Relaxed structures from a DFT study of Pt(acac)2 adsorbed on Pt(111)

They can include metastable forms and reference structures, such as a clean host or a free molecule. Learned potentials proposed many of the starting structures, and made any amorphous part.

A slab (C10H14O4Pt101), relaxed in rev-vdW-DF2 with the first 50 atoms held:
129
Lattice="13.9799 0 0 -6.99 12.107 0 0 0 25" pbc="T T F"
Pt 0 0 6
Pt 2.796 0 6
Pt 5.592 0 6
Pt 8.388 0 6
Pt 11.184 0 6
Pt -1.398 2.421 6
Pt 1.398 2.421 6
Pt 4.194 2.421 6
Pt 6.99 2.421 6
Pt 9.786 2.421 6
Pt -2.796 4.843 6
Pt 0 4.843 6
Pt 2.796 4.843 6
Pt 5.592 4.843 6
Pt 8.388 4.843 6
Pt -4.194 7.264 6
Pt -1.398 7.264 6
Pt 1.398 7.264 6
Pt 4.194 7.264 6
Pt 6.99 7.264 6
Pt -5.592 9.686 6
Pt -2.796 9.686 6
Pt 0 9.686 6
Pt 2.796 9.686 6
Pt 5.592 9.686 6
Pt 0 1.614 8.283
Pt 2.796 1.614 8.283
Pt 5.592 1.614 8.283
Pt 8.388 1.614 8.283
Pt 11.184 1.614 8.283
Pt -1.398 4.036 8.283
Pt 1.398 4.036 8.283
Pt 4.194 4.036 8.283
Pt 6.99 4.036 8.283
Pt 9.786 4.036 8.283
Pt -2.796 6.457 8.283
Pt 0 6.457 8.283
Pt 2.796 6.457 8.283
Pt 5.592 6.457 8.283
Pt 8.388 6.457 8.283
Pt -4.194 8.878 8.283
Pt -1.398 8.878 8.283
Pt 1.398 8.878 8.283
Pt 4.194 8.878 8.283
Pt 6.99 8.878 8.283
Pt -5.592 11.3 8.283
Pt -2.796 11.3 8.283
Pt 0 11.3 8.283
Pt 2.796 11.3 8.283
Pt 5.592 11.3 8.283
Pt 1.409 0.806 10.537
Pt 4.209 0.809 10.529
Pt 12.592 0.808 10.529
Pt 0.008 3.23 10.538
Pt 2.808 3.222 10.533
Pt 11.188 3.222 10.532
Pt -1.393 5.647 10.537
Pt 1.403 5.648 10.53
Pt 9.788 5.644 10.533
Pt -2.784 8.067 10.54
Pt 0.006 8.068 10.53
Pt 2.795 8.063 10.525
Pt 5.596 8.068 10.532
Pt 8.4 8.066 10.529
Pt -4.183 10.491 10.539
Pt -1.392 10.497 10.533
Pt 4.202 10.485 10.532
Pt 7.001 10.489 10.54
Pt 7.016 0.808 10.611
Pt 9.774 0.791 10.579
Pt 5.614 3.236 10.607
Pt 8.383 3.217 10.556
Pt 4.216 5.633 10.566
Pt 6.975 5.631 10.58
Pt 1.403 10.51 10.564
Pt -1.378 2.42 12.833
Pt 1.399 2.413 12.833
Pt 4.182 2.395 12.823
Pt 9.823 2.435 12.818
Pt -2.772 4.844 12.836
Pt 0.001 4.838 12.838
Pt 2.77 4.843 12.798
Pt 8.429 4.847 12.82
Pt -4.175 7.264 12.834
Pt -1.391 7.251 12.838
Pt 1.402 7.257 12.84
Pt 4.191 7.283 12.817
Pt 7.017 7.293 12.799
Pt -5.571 9.688 12.836
Pt -2.79 9.673 12.835
Pt -0.001 9.653 12.795
Pt 2.825 9.654 12.818
Pt 5.616 9.684 12.839
Pt -6.963 12.103 12.835
Pt -4.192 12.095 12.838
Pt -1.417 12.093 12.825
Pt 4.251 12.094 12.801
Pt 7.005 2.415 12.928
Pt 5.587 4.868 13.029
Pt 1.442 12.073 13.031
C 5.391 5.12 15.249
H 4.825 6.058 15.286
H 2.214 10.876 15.286
C 1.65 11.814 15.251
H 2.705 4.987 15.414
H 6.764 7.428 15.426
H 0.277 9.505 15.421
H 4.334 11.94 15.428
C 9.43 0.844 15.685
C 4.6 3.981 15.679
C 6.764 5.282 15.687
C 0.275 11.651 15.684
H 11.439 1.583 15.829
Pt 7.015 2.413 15.8
H 2.592 3.241 15.831
H 8.36 6.707 15.843
H -1.32 10.224 15.837
O 6.463 0.5 15.939
O 8.96 1.999 15.945
O 5.069 2.826 15.939
O 7.564 4.325 15.945
C 10.879 0.656 16.009
C 3.15 4.17 16.001
C 7.277 6.65 16.012
C -0.238 10.282 16.007
H 10.951 0.405 17.083
H 3.078 4.431 17.073
H 7.08 6.834 17.084
H -0.041 10.097 17.079

A slab (C10H14O4Pt101), relaxed in rev-vdW-DF2 with the first 50 atoms held:
129
Lattice="13.9799 0 0 -6.99 12.107 0 0 0 25" pbc="T T F"
Pt 0 0 6
Pt 2.796 0 6
Pt 5.592 0 6
Pt 8.388 0 6
Pt 11.184 0 6
Pt -1.398 2.421 6
Pt 1.398 2.421 6
Pt 4.194 2.421 6
Pt 6.99 2.421 6
Pt 9.786 2.421 6
Pt -2.796 4.843 6
Pt 0 4.843 6
Pt 2.796 4.843 6
Pt 5.592 4.843 6
Pt 8.388 4.843 6
Pt -4.194 7.264 6
Pt -1.398 7.264 6
Pt 1.398 7.264 6
Pt 4.194 7.264 6
Pt 6.99 7.264 6
Pt -5.592 9.686 6
Pt -2.796 9.686 6
Pt 0 9.686 6
Pt 2.796 9.686 6
Pt 5.592 9.686 6
Pt 0 1.614 8.283
Pt 2.796 1.614 8.283
Pt 5.592 1.614 8.283
Pt 8.388 1.614 8.283
Pt 11.184 1.614 8.283
Pt -1.398 4.036 8.283
Pt 1.398 4.036 8.283
Pt 4.194 4.036 8.283
Pt 6.99 4.036 8.283
Pt 9.786 4.036 8.283
Pt -2.796 6.457 8.283
Pt 0 6.457 8.283
Pt 2.796 6.457 8.283
Pt 5.592 6.457 8.283
Pt 8.388 6.457 8.283
Pt -4.194 8.878 8.283
Pt -1.398 8.878 8.283
Pt 1.398 8.878 8.283
Pt 4.194 8.878 8.283
Pt 6.99 8.878 8.283
Pt -5.592 11.3 8.283
Pt -2.796 11.3 8.283
Pt 0 11.3 8.283
Pt 2.796 11.3 8.283
Pt 5.592 11.3 8.283
Pt 1.407 0.791 10.527
Pt 9.795 0.793 10.529
Pt 12.592 0.789 10.533
Pt 0.006 3.215 10.517
Pt 2.795 3.221 10.52
Pt 5.599 3.233 10.526
Pt 8.408 3.228 10.523
Pt 11.204 3.223 10.527
Pt 4.2 5.651 10.533
Pt 7.002 5.655 10.537
Pt 9.804 5.653 10.533
Pt 5.596 8.07 10.531
Pt 8.419 8.065 10.538
Pt -4.17 10.473 10.531
Pt 4.193 10.474 10.533
Pt 7.004 10.479 10.54
Pt 4.218 0.794 10.566
Pt 6.985 0.797 10.568
Pt -1.382 5.672 10.555
Pt 1.402 5.664 10.551
Pt -2.742 8.06 10.586
Pt -0.001 8.079 10.622
Pt 2.757 8.05 10.601
Pt -1.379 10.516 10.618
Pt 1.387 10.475 10.562
Pt 8.434 0.014 12.816
Pt 1.42 2.386 12.829
Pt 9.814 2.412 12.82
Pt 12.596 2.381 12.828
Pt 4.194 2.456 12.805
Pt 7.031 2.475 12.786
Pt 0.016 4.751 12.763
Pt 2.825 4.82 12.813
Pt 11.192 4.806 12.805
Pt 5.617 4.859 12.834
Pt 8.416 4.853 12.827
Pt -4.163 7.243 12.848
Pt 4.24 7.263 12.818
Pt 7.023 7.266 12.831
Pt -5.572 9.667 12.837
Pt -2.798 9.658 12.836
Pt 2.828 9.698 12.832
Pt 5.616 9.675 12.837
Pt -6.977 12.083 12.835
Pt -4.199 12.091 12.8
Pt 4.225 12.094 12.835
Pt -0.004 9.697 12.931
Pt 5.61 0.078 13.031
Pt 1.423 7.233 13.018
Pt -1.367 7.194 13.059
C 0.752 6.761 15.014
H 1.038 5.708 15.131
C 5.717 0.586 15.197
H 5.365 1.623 15.22
C -0.74 6.933 15.182
H -1.132 4.784 15.259
H 7.503 2.591 15.429
H 3.08 1.066 15.466
H 3.301 6.148 15.547
C 1.745 7.654 15.572
C 7.101 0.478 15.656
H -2.526 5.822 15.694
Pt -0.244 9.729 15.706
C -2.284 11.759 15.652
C -1.437 5.71 15.767
H 3.872 7.831 15.806
O -1.221 8.032 15.759
H -4.403 11.482 15.846
H 8.926 1.586 15.872
O 1.555 8.889 15.869
O -2.069 10.528 15.892
O 0.696 11.492 15.93
C 3.342 0.152 16.017
C 7.847 1.726 16.015
C 3.071 7.111 16.022
H -1.159 5.644 16.834
H 3.356 0.386 17.097
H 7.659 1.931 17.085
H 3.022 6.975 17.117

A slab (C10H14O4Pt101), relaxed in rev-vdW-DF2 with the first 50 atoms held:
129
Lattice="13.9799 0 0 -6.99 12.107 0 0 0 25" pbc="T T F"
Pt 0 0 6
Pt 2.796 0 6
Pt 5.592 0 6
Pt 8.388 0 6
Pt 11.184 0 6
Pt -1.398 2.421 6
Pt 1.398 2.421 6
Pt 4.194 2.421 6
Pt 6.99 2.421 6
Pt 9.786 2.421 6
Pt -2.796 4.843 6
Pt 0 4.843 6
Pt 2.796 4.843 6
Pt 5.592 4.843 6
Pt 8.388 4.843 6
Pt -4.194 7.264 6
Pt -1.398 7.264 6
Pt 1.398 7.264 6
Pt 4.194 7.264 6
Pt 6.99 7.264 6
Pt -5.592 9.686 6
Pt -2.796 9.686 6
Pt 0 9.686 6
Pt 2.796 9.686 6
Pt 5.592 9.686 6
Pt 0 1.614 8.283
Pt 2.796 1.614 8.283
Pt 5.592 1.614 8.283
Pt 8.388 1.614 8.283
Pt 11.184 1.614 8.283
Pt -1.398 4.036 8.283
Pt 1.398 4.036 8.283
Pt 4.194 4.036 8.283
Pt 6.99 4.036 8.283
Pt 9.786 4.036 8.283
Pt -2.796 6.457 8.283
Pt 0 6.457 8.283
Pt 2.796 6.457 8.283
Pt 5.592 6.457 8.283
Pt 8.388 6.457 8.283
Pt -4.194 8.878 8.283
Pt -1.398 8.878 8.283
Pt 1.398 8.878 8.283
Pt 4.194 8.878 8.283
Pt 6.99 8.878 8.283
Pt -5.592 11.3 8.283
Pt -2.796 11.3 8.283
Pt 0 11.3 8.283
Pt 2.796 11.3 8.283
Pt 5.592 11.3 8.283
Pt 1.399 0.803 10.543
Pt 4.208 0.802 10.544
Pt 12.572 0.79 10.545
Pt 0.001 3.215 10.532
Pt 2.803 3.214 10.54
Pt 5.603 3.214 10.533
Pt -1.381 5.647 10.524
Pt 1.411 5.635 10.524
Pt 4.192 5.637 10.524
Pt 6.984 5.65 10.522
Pt 9.793 5.662 10.525
Pt -2.788 8.08 10.537
Pt 0.01 8.076 10.528
Pt 5.593 8.075 10.528
Pt 8.393 8.081 10.537
Pt -4.187 10.501 10.539
Pt -1.382 10.495 10.538
Pt 6.988 10.494 10.537
Pt 7.018 0.788 10.554
Pt 9.791 0.838 10.62
Pt 8.407 3.223 10.568
Pt 11.171 3.218 10.573
Pt 2.803 8.087 10.55
Pt 1.437 10.493 10.604
Pt 4.168 10.491 10.6
Pt 0.007 0.001 12.844
Pt 2.808 0.001 12.84
Pt -1.369 2.424 12.816
Pt 1.416 2.411 12.839
Pt 4.2 2.41 12.84
Pt 6.982 2.424 12.821
Pt 0.013 4.828 12.826
Pt 2.807 4.816 12.838
Pt 5.599 4.83 12.824
Pt -2.766 4.894 12.793
Pt 8.373 4.907 12.788
Pt 1.391 7.21 12.779
Pt 4.222 7.212 12.787
Pt -4.183 7.292 12.836
Pt -1.391 7.274 12.821
Pt 7.001 7.28 12.824
Pt -5.574 9.699 12.838
Pt -2.791 9.698 12.837
Pt -0.012 9.684 12.822
Pt 5.626 9.687 12.82
Pt -1.38 12.106 12.848
Pt 8.412 0.001 12.899
Pt 11.197 0.012 12.875
Pt 9.783 2.515 13.048
Pt 2.809 9.611 13.042
C 9.576 3.077 15.198
H 9.545 4.172 15.164
H 2.805 7.929 15.151
C 2.768 9.024 15.193
H 7.196 4.353 15.408
H -2.108 4.462 15.392
H 0.479 7.607 15.386
H 5.15 7.775 15.399
C 8.317 2.525 15.688
C 10.846 2.588 15.709
C 1.482 9.497 15.692
C 4.009 9.584 15.706
H 6.224 2.936 15.941
H -1.056 3.094 15.899
H -0.584 8.956 15.924
H 6.111 9.202 15.925
Pt 2.655 12.102 15.879
O 8.149 1.309 16.013
O 11.069 1.382 16.042
C 7.189 3.45 16.033
C -2.041 3.563 16.022
C 0.411 8.503 16.02
C 5.154 8.675 16.03
O 1.24 10.7 16.017
O 4.16 10.801 16.038
H 7.324 3.751 17.089
H -2.157 3.862 17.079
H 0.556 8.199 17.074
H 5.041 8.366 17.085

A slab (C10H14O4Pt101), relaxed in rev-vdW-DF2 with the first 50 atoms held:
129
Lattice="13.9799 0 0 -6.99 12.107 0 0 0 25" pbc="T T F"
Pt 0 0 6
Pt 2.796 0 6
Pt 5.592 0 6
Pt 8.388 0 6
Pt 11.184 0 6
Pt -1.398 2.421 6
Pt 1.398 2.421 6
Pt 4.194 2.421 6
Pt 6.99 2.421 6
Pt 9.786 2.421 6
Pt -2.796 4.843 6
Pt 0 4.843 6
Pt 2.796 4.843 6
Pt 5.592 4.843 6
Pt 8.388 4.843 6
Pt -4.194 7.264 6
Pt -1.398 7.264 6
Pt 1.398 7.264 6
Pt 4.194 7.264 6
Pt 6.99 7.264 6
Pt -5.592 9.686 6
Pt -2.796 9.686 6
Pt 0 9.686 6
Pt 2.796 9.686 6
Pt 5.592 9.686 6
Pt 0 1.614 8.283
Pt 2.796 1.614 8.283
Pt 5.592 1.614 8.283
Pt 8.388 1.614 8.283
Pt 11.184 1.614 8.283
Pt -1.398 4.036 8.283
Pt 1.398 4.036 8.283
Pt 4.194 4.036 8.283
Pt 6.99 4.036 8.283
Pt 9.786 4.036 8.283
Pt -2.796 6.457 8.283
Pt 0 6.457 8.283
Pt 2.796 6.457 8.283
Pt 5.592 6.457 8.283
Pt 8.388 6.457 8.283
Pt -4.194 8.878 8.283
Pt -1.398 8.878 8.283
Pt 1.398 8.878 8.283
Pt 4.194 8.878 8.283
Pt 6.99 8.878 8.283
Pt -5.592 11.3 8.283
Pt -2.796 11.3 8.283
Pt 0 11.3 8.283
Pt 2.796 11.3 8.283
Pt 5.592 11.3 8.283
Pt 1.406 0.8 10.537
Pt 4.21 0.811 10.536
Pt 7.002 0.81 10.533
Pt 9.793 0.808 10.537
Pt 12.584 0.8 10.53
Pt 0.018 3.223 10.527
Pt 2.815 3.23 10.54
Pt 1.425 5.652 10.529
Pt 2.781 8.065 10.531
Pt 5.588 8.081 10.521
Pt 8.398 8.073 10.506
Pt -4.181 10.492 10.53
Pt -1.386 10.489 10.539
Pt 1.387 10.477 10.537
Pt 4.179 10.49 10.539
Pt 6.987 10.494 10.534
Pt 8.411 3.24 10.557
Pt 11.205 3.246 10.565
Pt 5.609 3.254 10.581
Pt 4.235 5.641 10.58
Pt 7.004 5.637 10.577
Pt 9.821 5.636 10.559
Pt -1.388 5.652 10.574
Pt -0.031 8.039 10.618
Pt -2.772 8.061 10.563
Pt 2.813 0.004 12.836
Pt -1.359 2.376 12.812
Pt 1.437 2.402 12.83
Pt 4.213 2.404 12.831
Pt 7.029 2.396 12.814
Pt 9.823 2.401 12.836
Pt 0.081 4.822 12.787
Pt 2.825 4.84 12.84
Pt 4.19 7.292 12.801
Pt 6.99 7.318 12.78
Pt 9.751 7.303 12.775
Pt -5.59 9.721 12.826
Pt -2.798 9.712 12.817
Pt 0.002 9.68 12.849
Pt 2.788 9.688 12.837
Pt 5.588 9.707 12.831
Pt -6.973 12.102 12.838
Pt -1.378 12.102 12.834
Pt 1.415 12.092 12.834
Pt 4.205 12.098 12.838
Pt 8.462 4.862 12.859
Pt 1.411 7.26 12.859
Pt -2.696 4.788 12.989
Pt 5.635 4.843 13.028
Pt -1.449 7.234 13.048
C -2.315 5.113 15.129
C -1.941 6.586 15.085
H -0.219 4.487 15.196
C 5.69 4.856 15.246
H 4.646 4.574 15.429
H 5.146 2.234 15.517
H -1.403 3.177 15.501
H -0.924 6.753 15.472
H 3.887 6.841 15.504
Pt 8.84 5.703 15.584
C 5.959 6.237 15.631
C -2.861 7.586 15.597
C 6.618 3.808 15.653
C -1.187 4.241 15.667
O 10.521 4.693 15.691
H -1.308 9.085 15.748
O 7.867 3.965 15.84
O 7.117 6.74 15.782
O -4.121 7.436 15.753
H 5.056 8.172 15.831
H -2.988 9.716 15.797
H 6.812 1.685 15.916
C 4.815 7.12 16.024
C 6.067 2.476 16.067
C -2.327 8.893 16.105
H -1.11 4.422 16.754
H 5.83 2.533 17.145
H 4.655 6.993 17.111
H -2.333 8.853 17.209

A slab (Pt100), relaxed in rev-vdW-DF2 with the first 50 atoms held:
100
Lattice="13.9799 0 0 -6.99 12.107 0 0 0 20" pbc="T T F"
Pt 0 0 6
Pt 2.796 0 6
Pt 5.592 0 6
Pt 8.388 0 6
Pt 11.184 0 6
Pt -1.398 2.421 6
Pt 1.398 2.421 6
Pt 4.194 2.421 6
Pt 6.99 2.421 6
Pt 9.786 2.421 6
Pt -2.796 4.843 6
Pt 0 4.843 6
Pt 2.796 4.843 6
Pt 5.592 4.843 6
Pt 8.388 4.843 6
Pt -4.194 7.264 6
Pt -1.398 7.264 6
Pt 1.398 7.264 6
Pt 4.194 7.264 6
Pt 6.99 7.264 6
Pt -5.592 9.686 6
Pt -2.796 9.686 6
Pt 0 9.686 6
Pt 2.796 9.686 6
Pt 5.592 9.686 6
Pt 0 1.614 8.283
Pt 2.796 1.614 8.283
Pt 5.592 1.614 8.283
Pt 8.388 1.614 8.283
Pt 11.184 1.614 8.283
Pt -1.398 4.036 8.283
Pt 1.398 4.036 8.283
Pt 4.194 4.036 8.283
Pt 6.99 4.036 8.283
Pt 9.786 4.036 8.283
Pt -2.796 6.457 8.283
Pt 0 6.457 8.283
Pt 2.796 6.457 8.283
Pt 5.592 6.457 8.283
Pt 8.388 6.457 8.283
Pt -4.194 8.878 8.283
Pt -1.398 8.878 8.283
Pt 1.398 8.878 8.283
Pt 4.194 8.878 8.283
Pt 6.99 8.878 8.283
Pt -5.592 11.3 8.283
Pt -2.796 11.3 8.283
Pt 0 11.3 8.283
Pt 2.796 11.3 8.283
Pt 5.592 11.3 8.283
Pt 1.401 0.805 10.543
Pt 4.198 0.805 10.543
Pt 6.994 0.805 10.543
Pt 9.789 0.806 10.542
Pt 12.585 0.805 10.543
Pt 0.004 3.227 10.543
Pt 2.799 3.226 10.542
Pt 5.595 3.227 10.543
Pt 8.391 3.227 10.543
Pt 11.187 3.227 10.543
Pt -1.395 5.648 10.543
Pt 1.401 5.648 10.543
Pt 4.197 5.648 10.543
Pt 6.993 5.648 10.543
Pt 9.789 5.648 10.543
Pt -2.793 8.069 10.543
Pt 0.003 8.069 10.543
Pt 2.799 8.069 10.543
Pt 5.596 8.069 10.543
Pt 8.391 8.069 10.543
Pt -4.191 10.491 10.542
Pt -1.395 10.491 10.543
Pt 1.402 10.49 10.543
Pt 4.198 10.49 10.543
Pt 6.993 10.49 10.543
Pt -1.395 2.419 12.835
Pt 1.402 2.419 12.835
Pt 4.197 2.419 12.835
Pt 6.993 2.419 12.835
Pt 9.789 2.419 12.835
Pt -2.792 4.841 12.835
Pt 0.003 4.84 12.835
Pt 2.799 4.841 12.835
Pt 5.595 4.84 12.835
Pt 8.392 4.841 12.835
Pt -4.191 7.261 12.836
Pt -1.394 7.262 12.836
Pt 1.401 7.262 12.835
Pt 4.198 7.262 12.835
Pt 6.993 7.262 12.836
Pt -5.589 9.683 12.835
Pt -2.792 9.683 12.834
Pt 0.004 9.683 12.835
Pt 2.8 9.683 12.836
Pt 5.595 9.683 12.835
Pt -6.987 12.105 12.834
Pt -4.191 12.105 12.834
Pt -1.394 12.104 12.835
Pt 1.402 12.105 12.835
Pt 4.197 12.105 12.835
